Relaxed structures: P63/mmc CuS(0001) on C2/m Lu2Si2O7(110)

6 cells of CuS(0001) on 3 of Lu2Si2O7(110), with [11-20] along [1-1-2]; the film is strained by +4.1% and +0.9% in the plane and −1.1% along its normal. The learned potential PET-MAD placed the film on the substrate, for up to three pairs of terminations. DFT then relaxed up to 6 Å on each side of the interface, with the rest of the substrate held and the rest of the film rigid, and the same atoms of each slab alone.

The interface (36 Cu, 24 Lu, 84 O, 36 S and 24 Si atoms), relaxed in r2SCAN+rVV10:
204
Lattice="-5.4037 5.4596 0 -8.6944 -5.4596 0 0 0 50.4" pbc="T T F"
O -9.086 -2.78 7.386
O -9.791 2.679 7.386
O -5.091 2.679 7.386
O -11.341 0.365 7.641
O -6.642 0.365 7.641
O -1.942 0.365 7.641
Lu -12.291 -1.463 8.042
Lu -7.592 -1.463 8.042
Lu -2.893 -1.463 8.042
Si -9.93 -3.809 8.3
Si -10.634 1.651 8.3
Si -5.934 1.651 8.3
O -11.047 -2.828 9.061
O -6.348 -2.828 9.061
O -7.052 2.632 9.061
O -8.972 -4.335 9.55
O -9.676 1.124 9.55
O -4.977 1.124 9.55
O -12.981 -1.112 9.992
O -8.282 -1.112 9.992
O -3.582 -1.112 9.992
Si -13.858 0.084 10.684
Si -9.159 0.084 10.684
Si -4.459 0.084 10.684
Lu -11.536 -2.468 11.151
Lu -6.837 -2.468 11.151
Lu -7.541 2.991 11.151
O -10.401 -0.593 11.477
O -5.702 -0.593 11.477
O -1.002 -0.593 11.477
O -7.546 -4.461 11.68
O -8.251 0.999 11.68
O -3.551 0.999 11.68
O -10.113 -3.196 12.761
O -5.413 -3.196 12.761
O -7.978 -1.536 12.78
O -3.279 -1.536 12.78
O -6.118 2.264 12.761
O -3.983 3.923 12.78
Lu -11.512 0.255 13.198
Lu -6.812 0.255 13.198
Lu -2.113 0.255 13.198
Si -9.185 -2.186 13.646
Si -4.486 -2.186 13.646
Si -5.191 3.274 13.646
O -10.113 -1.054 14.368
O -5.413 -1.054 14.368
O -6.118 4.406 14.368
O -8.458 -3.057 14.808
O -9.162 2.402 14.808
O -4.463 2.402 14.808
O -12.206 0.399 15.248
O -7.507 0.399 15.248
O -2.808 0.398 15.248
Si -7.73 -3.929 15.97
Si -8.434 1.531 15.97
Si -3.735 1.531 15.97
Lu -10.807 -0.91 16.419
Lu -6.108 -0.91 16.419
Lu -6.812 4.549 16.419
O -8.938 -4.578 16.836
O -9.642 0.881 16.836
O -4.943 0.881 16.836
O -6.803 -2.919 16.855
O -7.507 2.541 16.855
O -2.808 2.541 16.855
O -9.408 -1.667 18.003
O -4.709 -1.667 18.003
O -11.973 -0.008 18.021
O -7.274 -0.008 18.021
O -2.574 -0.008 18.021
O -5.413 3.792 18.003
Lu -10.103 -3.676 18.439
Lu -10.807 1.784 18.439
Lu -6.108 1.784 18.439
Si -13.181 -0.657 18.888
Si -8.481 -0.657 18.888
Si -3.782 -0.657 18.888
O -8.704 -4.985 19.609
O -9.408 0.475 19.609
O -4.709 0.475 19.609
O -12.453 -1.529 20.049
O -7.753 -1.529 20.049
O -3.054 -1.529 20.049
O -6.098 -3.533 20.489
O -6.803 1.927 20.489
O -2.103 1.927 20.489
Si -7.026 -2.4 21.211
Si -7.73 3.06 21.211
Si -3.031 3.06 21.211
Lu -10.103 0.618 21.66
Lu -5.404 0.618 21.66
Lu -0.704 0.618 21.66
O -8.233 -3.05 22.077
O -10.798 -1.39 22.096
O -6.098 -1.39 22.096
O -8.938 2.41 22.077
O -4.238 2.41 22.077
O -6.803 4.07 22.096
O -3.999 -0.115 23.095
O -13.392 -0.123 23.162
O -8.704 -0.132 23.162
O -11.227 1.515 23.324
O -1.822 1.488 23.341
O -6.53 1.48 23.361
Lu -9.359 -2.14 23.689
Lu -4.64 -2.119 23.668
Lu -5.367 3.322 23.657
Si -12.46 0.818 24.12
Si -7.787 0.8 24.14
Si -3.069 0.773 24.096
O -7.937 -3.495 24.886
O -3.936 1.906 24.896
O -8.677 1.952 24.878
O -2.519 -0.433 25.051
O -7.244 -0.288 25.228
O -11.847 -0.248 25.185
O -5.139 -1.768 25.742
O -5.801 3.668 25.734
O -9.896 -1.876 25.788
Si -1.584 -0.822 26.341
Si -10.96 -0.798 26.444
Si -6.268 -0.791 26.44
Lu -8.646 -3.179 26.875
Lu -9.386 2.315 26.859
Lu -4.631 2.331 26.855
O -1.025 0.517 26.992
O -10.175 0.408 27.143
O -5.596 0.484 27.156
O -7.831 3.642 27.285
O -7.109 -1.806 27.376
O -11.942 -1.654 27.399
Cu -6.39 -2.494 29.258
Cu -2.616 -1.627 29.345
Cu -12.843 -0.824 29.288
Cu -9.152 0.196 29.52
Cu -5.34 1.028 29.463
S -7.979 -4.127 29.651
Cu -10.137 -3.499 29.658
S -9.708 2.376 29.741
S -3.168 0.489 29.823
S -5.857 3.211 29.75
S -10.729 -1.357 29.975
S -7.028 -0.398 29.973
S -7.99 -4.085 31.91
S -5.778 3.198 31.933
S -3.123 0.482 31.977
S -9.637 2.323 31.97
S -10.682 -1.349 32.079
S -6.948 -0.394 32.072
Cu -0.93 -0.114 32.627
Cu -11.271 0.843 32.646
Cu -7.499 1.803 32.64
Cu -8.52 -2.019 32.664
Cu -4.771 -1.033 32.652
Cu -3.683 2.6 32.659
Cu -10.368 -3.25 34.936
Cu -6.569 -2.34 34.936
S -8.716 -1.76 34.937
Cu -2.771 -1.43 34.936
S -4.917 -0.85 34.937
Cu -13.07 -0.52 34.936
S -1.119 0.06 34.937
Cu -9.271 0.39 34.936
S -11.418 0.97 34.937
Cu -5.472 1.3 34.936
S -7.619 1.88 34.937
S -3.82 2.789 34.937
Cu -8.723 -1.746 37.248
Cu -4.925 -0.837 37.248
Cu -1.126 0.073 37.248
Cu -11.425 0.983 37.248
Cu -7.627 1.893 37.248
Cu -3.828 2.803 37.248
S -8.175 -3.889 37.906
S -10.877 -1.159 37.906
S -7.078 -0.249 37.906
S -3.279 0.66 37.906
S -9.78 2.48 37.906
S -5.981 3.39 37.906
S -8.171 -3.905 40.009
S -10.873 -1.175 40.009
S -7.074 -0.265 40.009
S -3.276 0.645 40.009
S -9.776 2.465 40.009
S -5.977 3.375 40.009
Cu -10.319 -3.319 40.714
Cu -6.521 -2.409 40.714
Cu -2.722 -1.499 40.714
Cu -13.021 -0.589 40.714
Cu -9.222 0.321 40.714
Cu -5.424 1.231 40.714
S -10.327 -3.326 42.98
S -6.529 -2.416 42.98
Cu -8.677 -1.835 42.968
S -2.73 -1.506 42.98
Cu -4.878 -0.925 42.968
S -13.029 -0.596 42.98
Cu -1.08 -0.015 42.968
S -9.23 0.314 42.98
Cu -11.379 0.895 42.968
S -5.432 1.224 42.98
Cu -7.58 1.805 42.968
Cu -3.782 2.715 42.968

The strained slab of P63/mmc CuS(0001) alone (36 Cu and 36 S atoms), relaxed in r2SCAN+rVV10:
72
Lattice="-5.4037 5.4596 0 -8.6944 -5.4596 0 0 0 26.88" pbc="T T F"
Cu -10.301 -3.469 6.752
Cu -6.503 -2.559 6.753
Cu -2.704 -1.649 6.753
Cu -13.003 -0.739 6.752
Cu -9.205 0.171 6.752
Cu -5.406 1.081 6.753
S -8.158 -4.045 6.914
S -10.86 -1.316 6.914
S -7.062 -0.405 6.915
S -3.262 0.505 6.914
S -9.763 2.324 6.914
S -5.964 3.235 6.915
S -8.158 -4.039 9.085
S -10.86 -1.309 9.085
S -7.061 -0.398 9.085
S -3.263 0.511 9.085
S -9.763 2.331 9.085
S -5.965 3.241 9.085
Cu -8.717 -1.893 9.77
Cu -4.92 -0.981 9.77
Cu -1.121 -0.072 9.77
Cu -11.419 0.838 9.77
Cu -7.622 1.749 9.77
Cu -3.822 2.659 9.77
Cu -10.359 -3.356 12.058
Cu -6.56 -2.446 12.058
S -8.707 -1.866 12.058
Cu -2.761 -1.536 12.058
S -4.908 -0.956 12.058
Cu -13.061 -0.626 12.058
S -1.109 -0.046 12.058
Cu -9.262 0.283 12.058
S -11.409 0.863 12.058
Cu -5.463 1.193 12.058
S -7.61 1.774 12.058
S -3.811 2.683 12.058
Cu -8.714 -1.853 14.369
Cu -4.915 -0.943 14.369
Cu -1.117 -0.033 14.369
Cu -11.416 0.877 14.369
Cu -7.617 1.787 14.369
Cu -3.819 2.697 14.369
S -8.165 -3.995 15.027
S -10.867 -1.266 15.027
S -7.068 -0.356 15.027
S -3.27 0.554 15.027
S -9.77 2.374 15.027
S -5.972 3.284 15.027
S -8.162 -4.011 17.131
S -10.864 -1.281 17.131
S -7.065 -0.371 17.131
S -3.266 0.539 17.131
S -9.767 2.359 17.131
S -5.968 3.269 17.131
Cu -10.31 -3.425 17.836
Cu -6.511 -2.515 17.836
Cu -2.712 -1.605 17.836
Cu -13.012 -0.695 17.836
Cu -9.213 0.215 17.836
Cu -5.414 1.125 17.836
S -10.318 -3.432 20.101
S -6.519 -2.522 20.101
Cu -8.668 -1.941 20.09
S -2.721 -1.612 20.101
Cu -4.869 -1.031 20.09
S -13.02 -0.702 20.101
Cu -1.071 -0.121 20.09
S -9.221 0.208 20.101
Cu -11.37 0.789 20.09
S -5.423 1.118 20.101
Cu -7.571 1.699 20.09
Cu -3.772 2.609 20.09

The interface (36 Cu, 24 Lu, 84 O, 36 S and 24 Si atoms), relaxed in r2SCAN+rVV10:
204
Lattice="-5.4037 5.4596 0 -8.6944 -5.4596 0 0 0 50.4" pbc="T T F"
O -9.086 -2.78 7.335
O -9.791 2.679 7.335
O -5.091 2.679 7.335
O -11.341 0.365 7.59
O -6.642 0.365 7.59
O -1.942 0.365 7.59
Lu -12.291 -1.463 7.991
Lu -7.592 -1.463 7.991
Lu -2.893 -1.463 7.991
Si -9.93 -3.809 8.249
Si -10.634 1.651 8.249
Si -5.934 1.651 8.249
O -11.047 -2.828 9.01
O -6.348 -2.828 9.01
O -7.052 2.632 9.01
O -8.972 -4.335 9.499
O -9.676 1.124 9.499
O -4.977 1.124 9.499
O -12.981 -1.112 9.941
O -8.282 -1.112 9.941
O -3.582 -1.112 9.941
Si -13.858 0.084 10.633
Si -9.159 0.084 10.633
Si -4.459 0.084 10.633
Lu -11.536 -2.468 11.1
Lu -6.837 -2.468 11.1
Lu -7.541 2.991 11.1
O -10.401 -0.593 11.426
O -5.702 -0.593 11.426
O -1.002 -0.593 11.426
O -7.546 -4.461 11.629
O -8.251 0.999 11.629
O -3.551 0.999 11.629
O -10.113 -3.196 12.71
O -5.413 -3.196 12.71
O -7.978 -1.536 12.729
O -3.279 -1.536 12.729
O -6.118 2.264 12.71
O -3.983 3.923 12.729
Lu -11.512 0.255 13.147
Lu -6.812 0.255 13.147
Lu -2.113 0.255 13.147
Si -9.185 -2.186 13.595
Si -4.486 -2.186 13.595
Si -5.191 3.274 13.595
O -10.113 -1.054 14.317
O -5.413 -1.054 14.317
O -6.118 4.406 14.317
O -8.458 -3.057 14.757
O -9.162 2.402 14.757
O -4.463 2.402 14.757
O -12.206 0.399 15.197
O -7.507 0.399 15.197
O -2.808 0.398 15.197
Si -7.73 -3.929 15.919
Si -8.434 1.531 15.919
Si -3.735 1.531 15.919
Lu -10.807 -0.91 16.367
Lu -6.108 -0.91 16.367
Lu -6.812 4.549 16.367
O -8.938 -4.578 16.785
O -6.803 -2.919 16.804
O -9.642 0.881 16.785
O -4.943 0.881 16.785
O -7.507 2.541 16.804
O -2.808 2.541 16.804
O -9.408 -1.667 17.951
O -4.709 -1.667 17.951
O -11.973 -0.008 17.97
O -7.274 -0.008 17.97
O -2.574 -0.008 17.97
O -5.413 3.792 17.951
Lu -10.103 -3.676 18.388
Lu -10.807 1.784 18.388
Lu -6.108 1.784 18.388
Si -13.181 -0.657 18.837
Si -8.481 -0.657 18.837
Si -3.782 -0.657 18.837
O -8.704 -4.985 19.558
O -9.408 0.475 19.558
O -4.709 0.475 19.558
O -12.453 -1.529 19.998
O -7.753 -1.529 19.998
O -3.054 -1.529 19.998
O -6.098 -3.533 20.438
O -6.803 1.927 20.438
O -2.103 1.927 20.438
Si -7.026 -2.4 21.16
Si -7.73 3.06 21.16
Si -3.031 3.06 21.16
Lu -10.103 0.618 21.609
Lu -5.404 0.618 21.609
Lu -0.704 0.618 21.609
O -8.233 -3.05 22.026
O -10.798 -1.39 22.045
O -6.098 -1.39 22.045
O -8.938 2.41 22.026
O -4.238 2.41 22.026
O -6.803 4.07 22.045
O -13.412 -0.126 23.119
O -8.689 -0.107 23.06
O -4.002 -0.124 23.09
O -11.221 1.462 23.327
O -6.518 1.501 23.296
O -1.826 1.513 23.268
Lu -9.34 -2.117 23.596
Lu -4.658 -2.14 23.614
Lu -5.363 3.322 23.652
Si -3.052 0.793 24.048
Si -12.489 0.797 24.1
Si -7.767 0.795 24.058
O -7.954 -3.488 24.829
O -8.63 1.938 24.846
O -3.917 1.934 24.842
O -7.204 -0.37 25.049
O -2.429 -0.346 25.037
O -11.996 -0.32 25.192
O -9.813 -1.716 25.647
O -5.138 -1.82 25.69
O -5.868 3.589 25.795
Si -6.268 -0.799 26.318
Si -10.954 -0.777 26.369
Si -1.567 -0.78 26.362
Lu -8.691 -3.089 26.79
Lu -9.343 2.336 26.814
Lu -4.58 2.266 26.831
O -5.616 0.494 26.974
O -0.887 0.512 27.012
O -10.309 0.515 27.051
O -11.694 -1.858 27.335
O -7.152 -1.736 27.294
O -2.583 -1.587 27.334
Cu -3.153 -0.744 29.175
Cu -11.045 -2.323 29.299
Cu -7.089 -1.499 29.351
Cu -8.338 -5.083 29.624
S -4.924 -2.142 29.634
S -3.812 1.386 29.617
S -8.882 -2.928 29.673
S -7.727 0.633 29.68
Cu -9.888 1.137 29.714
Cu -5.964 1.994 29.761
S -6.443 4.144 29.83
S -11.618 -0.221 29.87
Cu -4.983 -2.079 31.934
Cu -3.88 1.544 31.937
Cu -8.784 -2.994 31.986
Cu -7.683 0.648 31.951
Cu -11.481 -0.274 32.076
Cu -6.584 4.267 32.05
S -6.636 -3.585 32.68
S -9.338 -0.854 32.682
S -5.542 0.049 32.661
S -1.73 0.951 32.672
S -8.241 2.778 32.681
S -4.431 3.677 32.693
S -6.631 -3.602 34.782
S -9.333 -0.872 34.782
S -5.534 0.038 34.782
S -1.736 0.948 34.782
S -8.236 2.768 34.782
S -4.438 3.678 34.782
Cu -8.276 -5.099 35.44
Cu -10.978 -2.37 35.44
Cu -7.179 -1.46 35.44
Cu -3.381 -0.55 35.44
Cu -9.881 1.27 35.44
Cu -6.083 2.18 35.44
S -8.267 -5.113 37.752
Cu -8.822 -2.963 37.753
S -10.969 -2.383 37.752
Cu -5.023 -2.053 37.753
S -7.171 -1.473 37.752
S -3.372 -0.563 37.752
Cu -11.524 -0.233 37.753
Cu -7.725 0.677 37.753
S -9.872 1.257 37.752
Cu -3.926 1.587 37.753
S -6.074 2.167 37.752
Cu -6.628 4.316 37.753
Cu -8.246 -5.11 40.053
Cu -10.948 -2.38 40.053
Cu -7.149 -1.47 40.053
Cu -3.351 -0.56 40.053
Cu -9.851 1.26 40.053
Cu -6.053 2.17 40.053
S -6.598 -3.62 40.703
S -9.3 -0.89 40.703
S -5.501 0.02 40.703
S -1.703 0.93 40.703
S -8.203 2.75 40.703
S -4.404 3.66 40.703
S -6.582 -3.632 42.886
S -9.284 -0.902 42.886
S -5.485 0.008 42.886
S -1.687 0.918 42.886
S -8.187 2.738 42.886
S -4.388 3.648 42.886
Cu -8.727 -3.053 43.031
Cu -4.928 -2.143 43.031
Cu -11.429 -0.324 43.031
Cu -7.63 0.586 43.031
Cu -3.831 1.496 43.031
Cu -6.533 4.226 43.031

The strained slab of P63/mmc CuS(0001) alone (36 Cu and 36 S atoms), relaxed in r2SCAN+rVV10:
72
Lattice="-5.4037 5.4596 0 -8.6944 -5.4596 0 0 0 26.88" pbc="T T F"
S -8.766 -3.001 6.75
S -4.968 -2.091 6.75
S -11.468 -0.271 6.75
S -7.669 0.639 6.75
S -3.87 1.548 6.75
S -6.572 4.278 6.75
Cu -8.216 -5.146 6.78
Cu -10.918 -2.416 6.781
Cu -7.119 -1.506 6.781
Cu -3.32 -0.597 6.781
Cu -9.821 1.223 6.78
Cu -6.021 2.133 6.78
Cu -8.779 -2.965 9.023
Cu -4.981 -2.054 9.022
Cu -11.481 -0.235 9.023
Cu -7.683 0.676 9.022
Cu -3.884 1.586 9.022
Cu -6.586 4.316 9.023
S -6.628 -3.558 9.753
S -9.33 -0.828 9.753
S -5.532 0.082 9.753
S -1.733 0.992 9.753
S -8.234 2.812 9.753
S -4.435 3.722 9.753
S -6.628 -3.558 11.854
S -9.33 -0.828 11.854
S -5.531 0.082 11.854
S -1.732 0.992 11.854
S -8.233 2.811 11.854
S -4.434 3.721 11.854
Cu -8.273 -5.056 12.512
Cu -10.975 -2.326 12.512
Cu -7.176 -1.416 12.512
Cu -3.378 -0.506 12.512
Cu -9.878 1.314 12.512
Cu -6.08 2.224 12.512
S -8.264 -5.069 14.824
Cu -8.819 -2.919 14.824
S -10.966 -2.339 14.824
Cu -5.02 -2.009 14.824
S -7.168 -1.429 14.824
S -3.369 -0.519 14.824
Cu -11.521 -0.189 14.824
Cu -7.722 0.72 14.824
S -9.869 1.3 14.824
Cu -3.923 1.63 14.824
S -6.071 2.211 14.824
Cu -6.625 4.36 14.824
Cu -8.243 -5.066 17.124
Cu -10.945 -2.336 17.124
Cu -7.146 -1.426 17.124
Cu -3.347 -0.516 17.124
Cu -9.848 1.304 17.124
Cu -6.049 2.214 17.124
S -6.595 -3.576 17.774
S -9.297 -0.846 17.774
S -5.498 0.064 17.774
S -1.7 0.974 17.774
S -8.2 2.794 17.774
S -4.401 3.704 17.774
S -6.579 -3.588 19.958
S -9.281 -0.858 19.958
S -5.482 0.052 19.958
S -1.683 0.962 19.958
S -8.184 2.782 19.958
S -4.385 3.692 19.958
Cu -8.724 -3.01 20.102
Cu -4.925 -2.1 20.102
Cu -11.426 -0.28 20.102
Cu -7.627 0.63 20.102
Cu -3.828 1.54 20.102
Cu -6.53 4.27 20.102
